Relaxed surfaces of BaMg2RhH8 (P42/mmc)

Miller indices refer to the conventional cell with roughly a = 5.0 Å, c = 11.0 Å. A slab's termination, or an adsorbate's site, needn't be the most stable one. Unless it was free, the lattice is the bulk crystal's, which may come from another functional.

A (112) slab (8 Ba, 64 H, 16 Mg and 8 Rh atoms), relaxed in r2SCAN:
96
Lattice="7.0134 0 0 0 12.8002 0 0 0 27.6202" pbc="T T F"
H 0.409 2.435 7.722
H 3.59 1.208 8.152
H 0.386 5.383 8.536
Mg 1.964 2.323 8.603
H 3.154 11.798 8.568
H 2.993 3.961 8.734
Mg 1.122 8.673 8.699
H 0.437 10.459 8.682
H 5.473 6.496 9.211
Ba 5.599 3.493 9.285
H 5.096 0.059 9.362
Rh 3.469 0.301 9.548
Rh 0.076 6.607 9.603
Ba 5.007 10.016 9.562
H 1.811 0.552 9.71
H 1.724 6.886 9.683
H 2.419 9.515 9.877
Mg 1.574 11.307 10.031
Mg 1.928 4.832 10.104
H 1.139 3.088 10.211
H 3.792 1.658 10.436
H 6.768 8.037 10.388
H 3.444 12.132 10.903
H 6.919 12.104 10.901
H 0.052 5.612 10.978
H 3.563 5.727 11.033
H 6.862 9.773 11.439
Mg 5.267 0.383 11.502
H 3.824 3.408 11.512
Mg 5.313 6.705 11.468
H 6.229 2.082 11.607
H 4.333 8.453 11.58
H 1.927 4.57 12.331
Ba 1.703 8.001 12.327
H 1.628 11.092 12.272
Rh 6.949 11.173 12.326
Ba 1.821 1.646 12.365
Rh 3.587 4.77 12.431
H 5.244 11.221 12.393
H 5.247 4.919 12.608
H 4.447 1.141 13.096
H 6.084 7.523 13.102
Mg 5.34 2.854 13.186
Mg 5.212 9.227 13.175
H 0.028 12.571 13.235
H 3.37 6.128 13.356
H 3.577 3.841 13.828
H 3.436 10.231 13.792
H 6.949 10.259 13.769
H 0.064 3.813 13.852
H 3.644 7.945 14.264
H 6.986 1.501 14.385
Mg 1.801 4.845 14.445
Mg 1.673 11.219 14.434
H 2.567 0.131 14.524
H 0.93 6.549 14.519
H 1.767 9.154 15.013
H 1.77 2.852 15.227
Rh 3.426 9.302 15.189
Rh 0.065 2.9 15.294
H 5.386 2.98 15.349
Ba 5.311 6.072 15.293
H 5.086 9.502 15.289
Ba 5.193 12.427 15.255
H 2.681 5.619 16.041
H 0.784 11.991 16.014
Mg 1.747 0.889 16.119
H 3.189 10.665 16.108
H 0.151 4.299 16.182
Mg 1.7 7.367 16.152
H 3.451 8.345 16.587
H 6.961 8.46 16.642
H 3.569 1.941 16.717
H 0.094 1.969 16.719
H 0.245 6.035 17.232
H 3.222 12.415 17.185
H 5.875 10.984 17.409
Mg 5.085 9.24 17.516
Mg 5.439 2.766 17.59
H 4.594 4.558 17.743
H 5.202 0.72 17.91
H 5.29 7.187 17.937
Rh 6.937 7.465 18.017
Rh 3.544 0.971 18.072
Ba 2.007 4.056 18.059
H 1.918 1.213 18.258
Ba 1.415 10.579 18.335
H 1.541 7.576 18.41
H 6.577 3.614 18.939
Mg 5.891 5.399 18.921
H 4.021 10.111 18.886
Mg 5.05 11.75 19.017
H 3.859 2.275 19.053
H 6.627 8.689 19.084
H 3.423 0.065 19.469
H 6.604 11.637 19.898

A (100) slab (6 Ba, 48 H, 12 Mg and 6 Rh atoms), relaxed in r2SCAN with the first 24 atoms held:
72
Lattice="4.9592 0 0 0 10.7079 0 0 0 29.4346" pbc="T T F"
H 1.203 2.677 12.893
H 3.756 2.677 12.893
H 2.48 5.354 12.859
H 1.203 8.031 12.893
H 3.756 8.031 12.893
Ba 2.48 0 14.096
H 0 1.001 14.096
Rh 0 2.677 14.096
Mg 2.48 3.854 14.096
H 0 4.353 14.096
H 0 6.355 14.096
Mg 2.48 6.854 14.096
Rh 0 8.031 14.096
H 0 9.707 14.096
H 1.203 2.677 15.299
H 3.756 2.677 15.299
H 2.48 5.354 15.332
H 1.203 8.031 15.299
H 3.756 8.031 15.299
H 1.237 0 16.575
H 3.723 0 16.575
Mg 0 1.5 16.575
Ba 0 5.354 16.575
Mg 0 9.208 16.575
H 2.48 5.354 7.622
H 1.14 2.395 8.077
H 3.82 2.395 8.077
H 1.14 8.312 8.077
H 3.82 8.312 8.077
Mg 2.48 3.886 8.763
Mg 2.48 6.821 8.763
H 0 4.225 8.86
H 0 6.483 8.86
Ba 2.48 0 9.18
Rh 0 2.643 9.258
Rh 0 8.064 9.258
H 0 1.009 9.535
H 0 9.699 9.535
H 2.48 5.354 10.146
H 1.199 2.878 10.382
H 3.76 2.878 10.382
H 1.199 7.83 10.382
H 3.76 7.83 10.382
Ba 0 5.354 11.429
Mg 0 1.504 11.62
Mg 0 9.204 11.62
H 1.248 0 11.678
H 3.711 0 11.678
H 1.187 2.801 17.774
H 3.772 2.801 17.774
H 1.187 7.907 17.774
H 3.772 7.907 17.774
H 2.48 5.354 17.885
H 0 1.062 18.941
H 0 9.645 18.941
Rh 0 2.731 18.993
Rh 0 7.977 18.993
Ba 2.48 0 19.133
Mg 2.48 3.852 19.081
H 0 4.397 19.127
H 0 6.311 19.127
Mg 2.48 6.855 19.081
H 1.173 2.673 20.21
H 3.786 2.673 20.21
H 1.173 8.035 20.21
H 3.786 8.035 20.21
H 2.48 5.354 20.423
H 1.211 0 21.422
H 3.748 0 21.422
Mg 0 1.481 21.522
Mg 0 9.227 21.522
Ba 0 5.354 21.602

A (103) slab (8 Ba, 64 H, 16 Mg and 8 Rh atoms), relaxed in r2SCAN:
96
Lattice="4.9592 0 0 0 18.3303 0 0 0 27.4305" pbc="T T F"
H 0.94 8.01 8.13
H 3.973 12.919 8.253
H 1.14 13.002 8.33
H 2.579 16.626 8.394
H 2.961 3.546 8.705
H 0.162 5.004 8.689
H 0.255 18.148 8.654
Rh 0.09 11.889 8.986
Ba 0.057 15.403 9.235
Mg 2.499 18.267 9.176
Ba 2.482 5.939 9.281
Mg 0.284 9.23 9.251
H 3.779 1.479 9.412
H 1.184 1.727 9.539
Mg 4.692 3.396 9.488
H 3.88 10.8 9.475
H 1.291 10.914 9.627
Mg 2.579 12.513 9.573
Rh 0.067 0.619 10.091
H 2.557 14.506 10.053
H 0.123 6.586 10.473
H 3.779 8.492 10.694
H 3.924 17.81 10.651
H 1.295 18.065 10.825
H 1.233 4.166 10.949
H 3.704 4.187 11.017
H 1.211 8.666 10.976
H 4.872 1.487 11.495
H 0.062 14.052 11.524
H 2.543 12.473 11.551
Rh 4.93 7.719 11.654
Mg 2.523 14.336 11.947
Mg 0.02 5.049 12.078
Ba 0.045 11.472 12.197
H 1.243 15.997 12.211
H 3.803 15.984 12.198
Ba 2.434 2.265 12.283
H 3.732 6.778 12.353
Mg 2.505 8.466 12.536
Mg 0.011 17.696 12.493
H 1.109 6.885 12.579
H 4.736 8.831 12.856
H 2.478 10.351 12.935
Rh 0.047 15.018 12.897
H 4.919 2.765 13.191
H 1.243 14.051 13.609
H 3.804 14.051 13.591
H 1.242 0.23 13.73
H 3.717 0.205 13.7
H 1.155 4.714 13.839
H 3.716 4.714 13.821
H 0.04 16 14.24
Rh 4.912 3.747 14.534
H 2.481 8.415 14.496
H 0.224 9.934 14.574
Mg 4.948 1.069 14.938
Mg 2.454 10.3 14.894
H 3.85 11.88 14.851
H 1.227 11.988 15.078
Ba 2.525 16.5 15.147
H 1.156 2.781 15.232
H 3.716 2.768 15.22
Ba 4.914 7.293 15.233
Mg 4.939 13.716 15.352
Mg 2.437 4.43 15.484
Rh 0.029 11.047 15.776
H 4.897 4.714 15.907
H 2.416 6.293 15.879
H 0.087 17.278 15.935
H 1.256 14.578 16.413
H 3.749 10.099 16.454
H 3.726 14.6 16.482
H 3.664 0.701 16.605
H 1.18 10.273 16.736
H 1.035 0.955 16.78
H 4.836 12.179 16.958
Rh 4.892 18.147 17.34
H 2.403 4.26 17.378
H 3.668 7.852 17.803
Mg 2.38 6.252 17.858
Mg 0.268 15.369 17.942
H 3.775 17.039 17.891
H 1.079 7.965 17.955
H 1.18 17.286 18.018
Ba 2.477 12.826 18.149
Ba 4.902 3.362 18.195
Mg 4.676 9.535 18.18
Mg 2.46 0.498 18.255
Rh 4.87 6.876 18.445
H 4.798 13.761 18.741
H 1.998 15.219 18.726
H 4.704 0.617 18.777
H 2.38 2.139 19.037
H 3.82 5.764 19.1
H 0.986 5.846 19.178
H 4.019 10.755 19.301
